Relaxed structures from a DFT study of these cases:
- tricarbonyl(cycloheptatriene)molybdenum adsorbed on a full inhibitor layer of ethanol (bound by EtOH + OH* → C2H5O* + H2O; 5.4 per nm²) on amorphous Al2O3 with 7.2 OH per nm²
- the reaction [C2H5O]* + Mo(cht)(CO)3 → [C2H5O]Mo(cht)(CO)2* + CO (Mo(cht)(CO)3 = tricarbonyl(cycloheptatriene)molybdenum) at a full inhibitor layer of ethanol (bound by EtOH + OH* → C2H5O* + H2O; 5.4 per nm²) on amorphous Al2O3 with 7.2 OH per nm²
- the reaction Mo(cht)(CO)3 → Mo(cht)(CO)2* + CO (Mo(cht)(CO)3 = tricarbonyl(cycloheptatriene)molybdenum) at a full inhibitor layer of ethanol (bound by EtOH + OH* → C2H5O* + H2O; 5.4 per nm²) on amorphous Al2O3 with 7.2 OH per nm²
- tricarbonyl(cycloheptatriene)molybdenum adsorbed on a full inhibitor layer of ethanol (bound by EtOH + OH* → C2H5O* + H2O; 5.4 per nm²), less one molecule per cell, on amorphous Al2O3 with 7.2 OH per nm²
- the reaction [C2H5O]* + Mo(cht)(CO)3 → [C2H5O]Mo(cht)(CO)2* + CO (Mo(cht)(CO)3 = tricarbonyl(cycloheptatriene)molybdenum) at a full inhibitor layer of ethanol (bound by EtOH + OH* → C2H5O* + H2O; 5.4 per nm²), less one molecule per cell, on amorphous Al2O3 with 7.2 OH per nm²
- the reaction Mo(cht)(CO)3 → Mo(cht)(CO)2* + CO (Mo(cht)(CO)3 = tricarbonyl(cycloheptatriene)molybdenum) at a full inhibitor layer of ethanol (bound by EtOH + OH* → C2H5O* + H2O; 5.4 per nm²), less one molecule per cell, on amorphous Al2O3 with 7.2 OH per nm²

They can include metastable forms and reference structures, such as a clean host or a free molecule. Learned potentials proposed many of the starting structures, and made any amorphous part.

A slab (Al36C20H42MoO64), relaxed in r2SCAN+rVV10 with the first 52 atoms held:
163
Lattice="10.3634 0 0 -0.0736 10.699 0 0 0 32.5" pbc="T T F"
H 0.559 4.656 6
H 9.607 0.713 6.199
H 5.632 10.403 6.731
O 0.467 5.129 6.829
O 9.748 10.666 6.761
H 9.216 6.821 7.071
O 5.081 10.394 7.52
H 5.85 3.325 7.611
H 1.074 0.032 7.696
O 8.667 6.339 7.703
O 9.895 2.857 7.856
O 7.309 9.059 7.923
O 7.394 1.112 8.008
O 5.21 2.731 8.013
O 2.407 3.369 8.13
Al 9.449 4.684 8.081
Al 1.776 5.05 8.104
O 2.843 6.349 8.106
Al 8.641 10.293 8.097
O 1.708 0.529 8.281
Al 1.059 2.227 8.485
Al 5.694 1.061 8.626
O 7.882 4.029 8.639
O 9.609 8.793 8.656
Al 8.473 2.212 8.85
Al 5.698 9.097 8.78
Al 8.071 7.672 8.858
O 3.776 9.044 9.201
Al 3.864 3.176 9.336
O 0.419 4.942 9.326
O 9.387 0.712 9.424
Al 3.141 7.388 9.432
O 4.031 1.361 9.509
O 6.329 7.542 9.528
Al 2.936 10.63 9.5
O 5.972 10.427 9.972
Al 6.879 4.149 10.114
O 0.801 2.328 10.245
O 5.134 4.168 10.174
Al 10.305 8.272 10.16
O 1.593 7.613 10.329
O 9.011 7.104 10.36
O 7.605 2.534 10.503
O 2.728 4.054 10.619
Al 0.226 0.58 10.739
O 4.096 6.629 10.674
Al 0.954 4.024 10.781
O 1.936 10.629 10.955
O 7.274 5.504 11.122
Al 5.875 6.843 11.183
O 9.971 9.604 11.252
Al 4.009 4.947 11.604
Al 5.886 10.113 11.637
Al 8.888 5.932 11.72
O 10.077 4.573 11.959
Al 8.016 1.813 12.09
Al 2.008 7.278 12.078
O 9.727 1.294 12.21
O 6.375 8.451 12.205
O 4.392 10.565 12.488
O 6.883 0.54 12.594
O 2.49 5.644 12.583
O 5.231 5.979 12.614
O 0.307 7.448 12.68
Al 2.56 10.425 12.68
O 4.488 3.58 12.763
Al 10.125 9.156 12.906
O 2.765 8.549 13.046
O 7.62 3.115 13.169
O 2.305 1.482 13.307
O 8.641 5.952 13.537
O 0.914 10.264 13.529
Al 0.384 1.257 13.727
Al 3.534 2.556 13.805
Al 6.02 3.368 13.758
Al 9.695 4.371 13.85
Al 7.097 8.512 13.881
Al 5.409 0.246 14.012
O 8.843 8.638 13.959
O 0.138 2.891 14.346
Al 2.282 5.409 14.313
Al 5.157 6.167 14.315
Al 9.975 7.049 14.441
O 5.099 1.919 14.471
O 0.589 5.523 14.582
O 6.504 7.169 14.831
O 6.641 9.989 14.818
O 2.903 3.829 14.931
O 6.024 4.725 14.876
O 3.514 6.604 14.879
Al 2.874 8.373 14.907
O 3.914 10.013 14.883
O 9.489 0.813 15.025
O 1.029 8.059 15.164
Al 7.627 5.648 15.252
O 8.641 4.192 15.382
Al 9.246 2.539 15.741
Al 8.04 10.68 15.705
H 3.919 10.087 15.854
O 8.924 6.827 15.952
H 2.122 1.478 16.115
H 0.867 8.365 16.064
O 7.606 1.625 16.285
C 2.573 3.576 16.341
H 8.6 7.68 16.305
H 1.53 3.857 16.48
H 3.809 1.825 16.588
C 2.769 2.129 16.708
O 3.05 8.655 16.68
H 5.98 2.751 16.836
H 3.223 4.228 16.932
O 8.48 9.497 16.924
H 0.109 10.103 16.94
O 6.875 5.548 17.186
C 6.725 2.097 17.302
O 10.033 2.645 17.304
H 5.512 0.3 17.363
H 2.308 6.888 17.483
H 0.015 4.668 17.63
C 9.724 9.64 17.601
H 2.477 1.986 17.749
C 3.032 7.697 17.696
H 4.016 7.205 17.78
H 10.089 8.631 17.851
C 6.06 0.958 18.045
H 7.31 2.701 18.003
C 9.976 3.772 18.134
C 6.762 5.626 18.344
H 8.934 4.034 18.387
H 6.804 0.357 18.572
H 9.381 0.798 18.597
H 5.348 1.351 18.776
C 9.615 10.483 18.858
C 2.674 8.346 19.022
H 1.651 8.723 19.004
H 7.034 8.706 18.959
H 1.416 3.276 19.22
H 8.93 7.324 19.183
H 3.331 9.202 19.201
H 0.228 10.559 19.345
C 0.373 3.523 19.425
O 3.593 4.919 19.641
H 8.909 10.055 19.572
C 4.65 5.304 19.894
H 2.766 7.638 19.85
C 7.104 8.162 19.897
H 10.29 2.697 19.983
H 0.368 4.415 20.058
C 8.309 7.4 20.07
Mo 6.502 5.925 20.224
H 5.115 8.722 20.331
C 7.037 4.054 20.648
C 5.963 8.168 20.712
O 7.379 2.986 20.907
H 9.516 5.986 21.047
C 8.65 6.627 21.16
C 5.725 7.395 21.899
H 4.682 7.323 22.191
C 6.636 6.642 22.608
C 8.129 6.85 22.56
H 8.396 7.852 22.918
H 8.605 6.134 23.228
H 6.242 6.006 23.392

A slab (Al36C10H34O61), relaxed in r2SCAN+rVV10 with the first 52 atoms held:
141
Lattice="10.3634 0 0 -0.0736 10.699 0 0 0 27.5" pbc="T T F"
H 0.559 4.656 6
H 9.607 0.713 6.199
H 5.632 10.403 6.731
O 0.467 5.129 6.829
O 9.748 10.666 6.761
H 9.216 6.821 7.071
O 5.081 10.394 7.52
H 5.85 3.325 7.611
H 1.074 0.032 7.696
O 8.667 6.339 7.703
O 9.895 2.857 7.856
O 7.309 9.059 7.923
O 7.394 1.112 8.008
O 5.21 2.731 8.013
O 2.407 3.369 8.13
Al 9.449 4.684 8.081
Al 1.776 5.05 8.104
O 2.843 6.349 8.106
Al 8.641 10.293 8.097
O 1.708 0.529 8.281
Al 1.059 2.227 8.485
Al 5.694 1.061 8.626
O 7.882 4.029 8.639
O 9.609 8.793 8.656
Al 8.473 2.212 8.85
Al 5.698 9.097 8.78
Al 8.071 7.672 8.858
O 3.776 9.044 9.201
Al 3.864 3.176 9.336
O 0.419 4.942 9.326
O 9.387 0.712 9.424
Al 3.141 7.388 9.432
O 4.031 1.361 9.509
O 6.329 7.542 9.528
Al 2.936 10.63 9.5
O 5.972 10.427 9.972
Al 6.879 4.149 10.114
O 0.801 2.328 10.245
O 5.134 4.168 10.174
Al 10.305 8.272 10.16
O 1.593 7.613 10.329
O 9.011 7.104 10.36
O 7.605 2.534 10.503
O 2.728 4.054 10.619
Al 0.226 0.58 10.739
O 4.096 6.629 10.674
Al 0.954 4.024 10.781
O 1.936 10.629 10.955
O 7.274 5.504 11.122
Al 5.875 6.843 11.183
O 9.971 9.604 11.252
Al 4.009 4.947 11.604
Al 5.875 10.121 11.637
Al 8.896 5.927 11.705
O 10.083 4.57 11.961
Al 8.003 1.818 12.095
Al 2.002 7.271 12.084
O 9.718 1.299 12.2
O 6.362 8.455 12.192
O 4.379 10.568 12.483
O 6.868 0.549 12.591
O 2.49 5.639 12.597
O 5.23 5.978 12.625
O 0.3 7.436 12.681
Al 2.551 10.418 12.684
O 4.505 3.587 12.758
Al 10.118 9.146 12.903
O 2.751 8.544 13.054
O 7.591 3.119 13.175
O 2.288 1.479 13.295
O 8.643 5.939 13.515
O 0.903 10.258 13.526
Al 0.368 1.246 13.719
Al 3.521 2.558 13.759
Al 6.005 3.364 13.798
Al 9.724 4.365 13.85
Al 7.08 8.524 13.865
O 8.828 8.614 13.941
Al 5.381 0.251 14.017
O 0.133 2.879 14.341
Al 2.275 5.407 14.332
Al 5.131 6.178 14.328
O 5.061 1.925 14.481
Al 9.961 7.058 14.462
O 0.581 5.533 14.595
O 6.501 7.164 14.798
O 6.615 9.987 14.795
O 2.891 3.815 14.898
O 6.024 4.744 14.929
O 3.493 6.616 14.896
Al 2.843 8.39 14.922
O 3.887 10.033 14.871
O 9.44 0.802 14.972
Al 7.65 5.649 15.094
O 0.985 8.08 15.182
O 8.629 4.185 15.365
Al 9.212 2.512 15.716
Al 8.015 10.667 15.693
H 3.889 10.099 15.846
O 8.851 6.787 15.944
H 0.779 8.51 16.021
H 2.862 2.24 16.244
C 2.569 3.296 16.237
O 7.566 1.617 16.257
H 8.526 7.641 16.303
H 1.491 3.332 16.363
O 3.029 8.727 16.667
O 8.427 9.425 16.838
H 4.959 1.083 16.943
H 4.395 4.036 17.108
H 6.435 3.049 17.178
O 10.01 2.513 17.268
C 3.319 4.072 17.286
H 3.003 5.116 17.299
C 6.827 2.051 17.4
H 10.286 10.21 17.357
C 5.704 1.096 17.739
H 1.878 7.326 17.672
H 0.327 4.405 17.78
C 2.809 7.913 17.782
C 9.508 9.539 17.753
H 6.083 0.081 17.89
H 3.624 7.181 17.887
H 9.955 8.541 17.88
H 7.522 2.144 18.242
C 10.044 3.596 18.161
H 3.106 3.647 18.269
H 9.048 4.055 18.273
H 5.208 1.409 18.661
H 1.929 9.497 18.95
H 8.734 0.371 18.998
C 2.728 8.759 19.039
C 9.041 10.052 19.099
H 3.668 9.295 19.187
H 1.161 2.661 19.414
C 0.183 3.138 19.517
H 8.25 9.412 19.494
H 9.866 10.072 19.816
H 2.538 8.143 19.921
H 9.866 2.403 19.95
H 0.275 3.978 20.21

A slab (Al36C10H34O61), relaxed in r2SCAN+rVV10 with the first 52 atoms held:
141
Lattice="10.3634 0 0 -0.0736 10.699 0 0 0 27.5" pbc="T T F"
H 0.559 4.656 6
H 9.607 0.713 6.199
H 5.632 10.403 6.731
O 0.467 5.129 6.829
O 9.748 10.666 6.761
H 9.216 6.821 7.071
O 5.081 10.394 7.52
H 5.85 3.325 7.611
H 1.074 0.032 7.696
O 8.667 6.339 7.703
O 9.895 2.857 7.856
O 7.309 9.059 7.923
O 7.394 1.112 8.008
O 5.21 2.731 8.013
O 2.407 3.369 8.13
Al 9.449 4.684 8.081
Al 1.776 5.05 8.104
O 2.843 6.349 8.106
Al 8.641 10.293 8.097
O 1.708 0.529 8.281
Al 1.059 2.227 8.485
Al 5.694 1.061 8.626
O 7.882 4.029 8.639
O 9.609 8.793 8.656
Al 8.473 2.212 8.85
Al 5.698 9.097 8.78
Al 8.071 7.672 8.858
O 3.776 9.044 9.201
Al 3.864 3.176 9.336
O 0.419 4.942 9.326
O 9.387 0.712 9.424
Al 3.141 7.388 9.432
O 4.031 1.361 9.509
O 6.329 7.542 9.528
Al 2.936 10.63 9.5
O 5.972 10.427 9.972
Al 6.879 4.149 10.114
O 0.801 2.328 10.245
O 5.134 4.168 10.174
Al 10.305 8.272 10.16
O 1.593 7.613 10.329
O 9.011 7.104 10.36
O 7.605 2.534 10.503
O 2.728 4.054 10.619
Al 0.226 0.58 10.739
O 4.096 6.629 10.674
Al 0.954 4.024 10.781
O 1.936 10.629 10.955
O 7.274 5.504 11.122
Al 5.875 6.843 11.183
O 9.971 9.604 11.252
Al 4.009 4.947 11.604
Al 5.874 10.123 11.638
Al 8.892 5.922 11.705
O 10.083 4.571 11.959
Al 8.003 1.824 12.097
Al 2.001 7.28 12.087
O 9.717 1.305 12.19
O 6.362 8.456 12.195
O 4.379 10.566 12.491
O 6.858 0.561 12.589
O 2.487 5.643 12.593
O 5.244 5.963 12.614
O 0.305 7.463 12.698
Al 2.549 10.429 12.691
O 4.482 3.585 12.78
Al 10.106 9.166 12.907
O 2.754 8.551 13.057
O 7.581 3.128 13.167
O 2.295 1.494 13.314
O 8.647 5.941 13.516
O 0.901 10.269 13.526
Al 0.361 1.255 13.711
Al 3.505 2.582 13.825
Al 6 3.368 13.791
Al 9.74 4.367 13.853
Al 7.08 8.533 13.869
Al 5.371 0.268 14.014
O 8.827 8.633 13.96
O 0.16 2.885 14.338
Al 2.28 5.427 14.334
Al 5.157 6.176 14.311
O 5.057 1.934 14.512
Al 9.977 7.072 14.461
O 0.583 5.543 14.571
O 6.517 7.164 14.797
O 6.593 9.998 14.788
O 9.382 0.82 14.912
O 6.038 4.743 14.931
O 3.528 6.62 14.855
Al 2.856 8.376 14.92
O 3.843 10.051 14.884
O 2.925 3.87 14.977
Al 7.672 5.644 15.098
O 1.017 8.075 15.21
O 8.65 4.175 15.371
Al 9.26 2.513 15.734
Al 7.996 10.681 15.693
H 3.747 10.234 15.831
O 8.874 6.789 15.943
H 1.852 1.146 16.213
H 0.964 8.15 16.173
O 7.613 1.623 16.325
H 8.554 7.646 16.3
C 3.19 3.803 16.425
H 4.23 4.109 16.565
H 3.092 2.757 16.714
O 2.992 8.514 16.705
H 0.583 10.643 16.675
O 8.345 9.421 16.838
H 2.339 5.728 16.95
H 5.047 0.96 16.999
C 1.358 0.678 17.074
H 6.373 3.048 17.108
H 1.2 4.347 17.071
H 5.022 8.647 17.135
O 10.112 2.525 17.241
C 2.234 4.669 17.207
C 6.827 2.1 17.416
H 4.298 7.063 17.388
C 4.1 8.146 17.482
H 2.114 0.139 17.652
C 5.757 1.108 17.816
C 0.656 1.726 17.928
H 6.191 0.139 18.079
C 8.732 9.53 18.195
H 7.5 2.308 18.255
H 2.488 4.584 18.267
H 9.82 9.406 18.283
H 1.42 2.369 18.395
H 8.502 10.533 18.58
H 5.202 1.476 18.682
H 8.284 7.477 18.665
H 0.158 1.211 18.765
C 3.852 8.482 18.941
C 8.032 8.476 19.028
H 6.949 8.597 18.968
H 3.731 9.561 19.072
H 2.935 7.997 19.284
H 4.679 8.15 19.572
H 8.336 8.546 20.074

A slab (Al36C20H42MoO64), relaxed in r2SCAN+rVV10 with the first 52 atoms held:
163
Lattice="10.3634 0 0 -0.0736 10.699 0 0 0 32.5" pbc="T T F"
H 0.559 4.656 6
H 9.607 0.713 6.199
H 5.632 10.403 6.731
O 0.467 5.129 6.829
O 9.748 10.666 6.761
H 9.216 6.821 7.071
O 5.081 10.394 7.52
H 5.85 3.325 7.611
H 1.074 0.032 7.696
O 8.667 6.339 7.703
O 9.895 2.857 7.856
O 7.309 9.059 7.923
O 7.394 1.112 8.008
O 5.21 2.731 8.013
O 2.407 3.369 8.13
Al 9.449 4.684 8.081
Al 1.776 5.05 8.104
O 2.843 6.349 8.106
Al 8.641 10.293 8.097
O 1.708 0.529 8.281
Al 1.059 2.227 8.485
Al 5.694 1.061 8.626
O 7.882 4.029 8.639
O 9.609 8.793 8.656
Al 8.473 2.212 8.85
Al 5.698 9.097 8.78
Al 8.071 7.672 8.858
O 3.776 9.044 9.201
Al 3.864 3.176 9.336
O 0.419 4.942 9.326
O 9.387 0.712 9.424
Al 3.141 7.388 9.432
O 4.031 1.361 9.509
O 6.329 7.542 9.528
Al 2.936 10.63 9.5
O 5.972 10.427 9.972
Al 6.879 4.149 10.114
O 0.801 2.328 10.245
O 5.134 4.168 10.174
Al 10.305 8.272 10.16
O 1.593 7.613 10.329
O 9.011 7.104 10.36
O 7.605 2.534 10.503
O 2.728 4.054 10.619
Al 0.226 0.58 10.739
O 4.096 6.629 10.674
Al 0.954 4.024 10.781
O 1.936 10.629 10.955
O 7.274 5.504 11.122
Al 5.875 6.843 11.183
O 9.971 9.604 11.252
Al 4.009 4.947 11.604
Al 5.88 10.132 11.637
Al 8.893 5.924 11.709
O 10.076 4.566 11.958
Al 8.02 1.825 12.1
Al 2 7.261 12.089
O 9.726 1.295 12.197
O 6.356 8.457 12.182
O 4.379 10.576 12.471
O 6.863 0.579 12.581
O 2.481 5.624 12.607
O 5.236 5.963 12.611
O 4.527 3.562 12.728
O 0.292 7.442 12.695
Al 2.556 10.416 12.7
Al 10.104 9.159 12.901
O 2.747 8.538 13.05
O 7.664 3.116 13.243
O 2.267 1.509 13.299
O 8.621 5.891 13.53
O 0.907 10.248 13.537
Al 0.366 1.234 13.718
Al 3.526 2.57 13.764
Al 6.024 3.363 13.772
Al 9.693 4.365 13.848
Al 7.064 8.517 13.854
O 8.811 8.631 13.925
Al 5.357 0.261 14.014
O 0.054 2.863 14.345
Al 5.128 6.17 14.307
Al 2.265 5.407 14.359
O 5.076 1.939 14.474
Al 9.988 7.064 14.46
O 0.558 5.503 14.575
O 6.478 7.165 14.79
O 6.575 9.975 14.77
O 3.792 10.117 14.823
O 9.397 0.753 14.936
O 2.958 3.84 14.929
O 6.035 4.74 14.9
O 3.506 6.611 14.861
Al 2.833 8.377 14.923
Al 7.629 5.678 15.135
O 1.028 8.018 15.246
O 8.606 4.206 15.561
Al 9.158 2.454 15.655
Al 7.99 10.602 15.695
H 3.693 10.207 15.79
O 8.831 6.854 15.865
O 7.578 1.567 16.249
H 0.994 7.852 16.215
H 1.786 1.39 16.273
C 3.379 3.691 16.344
H 8.536 7.709 16.259
H 4.435 3.956 16.39
H 0.675 0.072 16.626
H 3.278 2.634 16.589
O 3.093 8.633 16.664
H 4.929 1.022 16.797
O 8.271 9.355 16.855
H 6.341 3.018 16.992
H 2.671 5.611 17.031
C 1.293 0.844 17.083
H 1.466 4.31 17.089
H 5.121 8.704 17.118
O 9.977 2.643 17.225
C 2.524 4.546 17.221
H 4.37 7.119 17.225
C 6.743 2.053 17.303
C 4.192 8.186 17.419
C 5.628 1.085 17.631
H 2.06 0.339 17.675
H 6.017 0.089 17.847
H 5.335 5.505 17.836
O 0.681 6.8 17.793
C 10.287 5.881 17.887
C 0.501 1.799 17.959
H 7.325 6.726 18.003
Mo 9.098 4.499 18.088
C 8.914 9.26 18.126
H 9.901 9.734 18.09
H 7.366 2.221 18.195
H 2.769 4.387 18.272
H 9.098 8.202 18.32
H 5.078 1.428 18.508
H 1.186 2.447 18.512
C 6.023 5.14 18.596
C 7.316 5.812 18.598
H 10.291 1.238 18.706
C 3.942 8.381 18.899
H 8.004 0.223 19.118
H 4.563 3.748 19.11
H 3.819 9.442 19.134
H 3.03 7.857 19.193
C 8.085 9.847 19.247
H 7.111 9.357 19.304
C 5.554 4.116 19.356
H 4.777 7.989 19.487
C 8.188 5.785 19.74
C 9.938 4.222 19.782
H 8.831 6.653 19.856
H 8.595 9.699 20.202
C 6.245 3.386 20.395
H 5.91 2.367 20.577
O 0.139 4.075 20.791
C 7.674 5.301 21.093
C 7.235 3.875 21.156
H 6.822 5.945 21.355
H 8.449 5.476 21.838
H 7.723 3.224 21.874
O 4.035 6.685 24.498
C 3.039 6.804 25.01

A slab (Al36C19H42MoO63), relaxed in r2SCAN+rVV10 with the first 52 atoms held:
161
Lattice="10.3634 0 0 -0.0736 10.699 0 0 0 32.5" pbc="T T F"
H 0.559 4.656 6
H 9.607 0.713 6.199
H 5.632 10.403 6.731
O 0.467 5.129 6.829
O 9.748 10.666 6.761
H 9.216 6.821 7.071
O 5.081 10.394 7.52
H 5.85 3.325 7.611
H 1.074 0.032 7.696
O 8.667 6.339 7.703
O 9.895 2.857 7.856
O 7.309 9.059 7.923
O 7.394 1.112 8.008
O 5.21 2.731 8.013
O 2.407 3.369 8.13
Al 9.449 4.684 8.081
Al 1.776 5.05 8.104
O 2.843 6.349 8.106
Al 8.641 10.293 8.097
O 1.708 0.529 8.281
Al 1.059 2.227 8.485
Al 5.694 1.061 8.626
O 7.882 4.029 8.639
O 9.609 8.793 8.656
Al 8.473 2.212 8.85
Al 5.698 9.097 8.78
Al 8.071 7.672 8.858
O 3.776 9.044 9.201
Al 3.864 3.176 9.336
O 0.419 4.942 9.326
O 9.387 0.712 9.424
Al 3.141 7.388 9.432
O 4.031 1.361 9.509
O 6.329 7.542 9.528
Al 2.936 10.63 9.5
O 5.972 10.427 9.972
Al 6.879 4.149 10.114
O 0.801 2.328 10.245
O 5.134 4.168 10.174
Al 10.305 8.272 10.16
O 1.593 7.613 10.329
O 9.011 7.104 10.36
O 7.605 2.534 10.503
O 2.728 4.054 10.619
Al 0.226 0.58 10.739
O 4.096 6.629 10.674
Al 0.954 4.024 10.781
O 1.936 10.629 10.955
O 7.274 5.504 11.122
Al 5.875 6.843 11.183
O 9.971 9.604 11.252
Al 4.009 4.947 11.604
Al 5.88 10.132 11.637
Al 8.893 5.923 11.709
O 10.076 4.565 11.958
Al 8.02 1.825 12.1
Al 1.999 7.261 12.089
O 9.726 1.295 12.197
O 6.355 8.456 12.182
O 4.379 10.576 12.47
O 6.864 0.578 12.581
O 2.481 5.625 12.608
O 5.235 5.964 12.612
O 4.528 3.562 12.727
O 0.291 7.441 12.694
Al 2.556 10.416 12.701
Al 10.104 9.158 12.901
O 2.747 8.537 13.05
O 7.664 3.116 13.242
O 2.267 1.508 13.299
O 8.621 5.89 13.53
O 0.907 10.248 13.537
Al 0.366 1.234 13.718
Al 3.526 2.569 13.761
Al 6.024 3.362 13.772
Al 9.693 4.364 13.85
Al 7.063 8.515 13.854
O 8.81 8.631 13.925
Al 5.356 0.26 14.014
O 0.055 2.862 14.347
Al 5.127 6.17 14.308
Al 2.264 5.408 14.36
O 5.075 1.939 14.472
Al 9.986 7.063 14.459
O 0.557 5.502 14.576
O 6.477 7.165 14.791
O 6.575 9.973 14.769
O 3.792 10.117 14.821
O 9.398 0.753 14.936
O 2.958 3.84 14.927
O 6.034 4.739 14.901
O 3.505 6.612 14.866
Al 2.831 8.378 14.922
Al 7.629 5.677 15.135
O 1.026 8.017 15.244
O 8.606 4.205 15.561
Al 9.158 2.454 15.657
Al 7.991 10.599 15.692
H 3.694 10.198 15.79
O 8.83 6.853 15.865
O 7.577 1.565 16.246
H 0.991 7.854 16.213
H 1.78 1.376 16.279
C 3.373 3.684 16.342
H 8.536 7.708 16.258
H 4.429 3.948 16.394
H 0.663 0.064 16.634
H 3.27 2.626 16.581
O 3.088 8.649 16.662
H 4.923 1.022 16.791
O 8.271 9.353 16.855
H 6.34 3.012 16.991
H 2.657 5.6 17.029
C 1.283 0.834 17.09
H 1.457 4.296 17.084
H 5.113 8.644 17.131
O 9.974 2.64 17.228
C 2.514 4.535 17.218
C 6.74 2.046 17.3
H 4.29 7.097 17.284
C 4.16 8.177 17.441
C 5.625 1.077 17.623
H 2.048 0.327 17.684
H 6.013 0.078 17.828
H 5.343 5.507 17.832
O 0.682 6.806 17.79
C 10.289 5.885 17.888
C 0.495 1.793 17.964
H 7.327 6.729 18.017
Mo 9.104 4.501 18.094
C 8.909 9.251 18.127
H 9.897 9.721 18.097
H 7.362 2.211 18.194
H 2.758 4.377 18.27
H 9.087 8.192 18.318
H 5.078 1.413 18.504
H 1.182 2.439 18.517
C 6.027 5.137 18.593
C 7.318 5.812 18.605
H 10.281 1.236 18.711
C 3.909 8.432 18.912
H 8.005 0.213 19.127
H 4.567 3.739 19.091
H 3.838 9.505 19.113
H 2.97 7.964 19.213
C 8.079 9.836 19.248
C 5.557 4.108 19.344
H 7.102 9.351 19.3
H 4.718 8.018 19.519
C 9.945 4.226 19.788
C 8.186 5.778 19.751
H 8.828 6.647 19.875
H 8.587 9.677 20.202
C 6.249 3.37 20.377
H 5.92 2.346 20.546
O 0.145 4.08 20.798
C 7.235 3.855 21.145
C 7.666 5.284 21.097
H 6.808 5.921 21.361
H 8.436 5.457 21.85
H 7.727 3.199 21.855

A slab (Al36C10H34O61), relaxed in r2SCAN+rVV10 with the first 52 atoms held:
141
Lattice="10.3634 0 0 -0.0736 10.699 0 0 0 27.5" pbc="T T F"
H 0.559 4.656 6
H 9.607 0.713 6.199
H 5.632 10.403 6.731
O 0.467 5.129 6.829
O 9.748 10.666 6.761
H 9.216 6.821 7.071
O 5.081 10.394 7.52
H 5.85 3.325 7.611
H 1.074 0.032 7.696
O 8.667 6.339 7.703
O 9.895 2.857 7.856
O 7.309 9.059 7.923
O 7.394 1.112 8.008
O 5.21 2.731 8.013
O 2.407 3.369 8.13
Al 9.449 4.684 8.081
Al 1.776 5.05 8.104
O 2.843 6.349 8.106
Al 8.641 10.293 8.097
O 1.708 0.529 8.281
Al 1.059 2.227 8.485
Al 5.694 1.061 8.626
O 7.882 4.029 8.639
O 9.609 8.793 8.656
Al 8.473 2.212 8.85
Al 5.698 9.097 8.78
Al 8.071 7.672 8.858
O 3.776 9.044 9.201
Al 3.864 3.176 9.336
O 0.419 4.942 9.326
O 9.387 0.712 9.424
Al 3.141 7.388 9.432
O 4.031 1.361 9.509
O 6.329 7.542 9.528
Al 2.936 10.63 9.5
O 5.972 10.427 9.972
Al 6.879 4.149 10.114
O 0.801 2.328 10.245
O 5.134 4.168 10.174
Al 10.305 8.272 10.16
O 1.593 7.613 10.329
O 9.011 7.104 10.36
O 7.605 2.534 10.503
O 2.728 4.054 10.619
Al 0.226 0.58 10.739
O 4.096 6.629 10.674
Al 0.954 4.024 10.781
O 1.936 10.629 10.955
O 7.274 5.504 11.122
Al 5.875 6.843 11.183
O 9.971 9.604 11.252
Al 4.009 4.947 11.604
Al 5.874 10.119 11.636
Al 8.894 5.921 11.704
O 10.084 4.566 11.962
Al 8.001 1.819 12.096
Al 2.002 7.279 12.083
O 9.714 1.295 12.204
O 6.364 8.456 12.197
O 4.38 10.567 12.484
O 6.86 0.554 12.589
O 2.489 5.646 12.59
O 5.239 5.969 12.62
O 0.303 7.451 12.692
Al 2.55 10.424 12.692
O 4.495 3.585 12.759
Al 10.106 9.157 12.907
O 2.751 8.551 13.051
O 7.582 3.12 13.168
O 2.29 1.482 13.314
O 8.648 5.937 13.512
O 0.901 10.258 13.531
Al 0.355 1.238 13.731
Al 3.513 2.572 13.78
Al 6 3.376 13.788
Al 9.732 4.357 13.854
Al 7.079 8.536 13.874
Al 5.385 0.269 14.005
O 8.827 8.628 13.96
Al 2.284 5.427 14.328
Al 5.146 6.181 14.319
O 0.139 2.87 14.351
O 5.063 1.935 14.492
Al 9.976 7.058 14.456
O 0.587 5.526 14.586
O 6.509 7.168 14.801
O 6.604 10.005 14.798
O 2.923 3.853 14.914
O 6.031 4.748 14.928
O 3.515 6.631 14.867
Al 2.836 8.384 14.915
O 3.845 10.057 14.867
O 9.413 0.793 14.978
Al 7.663 5.646 15.092
O 1.001 8.069 15.196
O 8.629 4.171 15.36
Al 9.238 2.516 15.745
Al 8.01 10.649 15.739
H 3.723 10.252 15.808
O 8.872 6.78 15.931
H 0.932 8.188 16.154
C 2.655 3.422 16.296
H 8.558 7.643 16.281
O 7.629 1.597 16.372
H 3.232 2.503 16.439
H 1.593 3.196 16.387
O 2.928 8.585 16.695
H 5.016 1.006 16.914
O 8.325 9.357 16.861
H 1.059 0.246 17.03
H 6.367 3.068 17.025
H 4.949 8.833 17.106
O 10.126 2.614 17.239
H 4.15 4.699 17.199
H 2.516 5.399 17.166
C 3.085 4.472 17.286
C 6.786 2.127 17.395
H 4.293 7.242 17.473
C 4.05 8.318 17.493
C 5.676 1.17 17.767
C 1.115 0.739 18.005
H 2.043 1.315 18.046
H 6.067 0.203 18.095
C 10.271 1.64 18.227
H 9.374 1.006 18.294
H 7.407 2.358 18.267
H 2.883 4.101 18.293
C 8.403 9.262 18.271
H 8.26 7.106 18.424
H 6.701 7.949 18.417
H 5.079 1.584 18.583
H 9.456 9.273 18.58
H 7.93 10.134 18.743
C 7.733 7.996 18.772
H 1.101 10.661 18.771
C 3.792 8.751 18.924
H 3.595 9.824 18.968
H 0.002 2.134 19.207
H 2.915 8.232 19.317
H 4.646 8.527 19.567
H 7.725 7.981 19.864
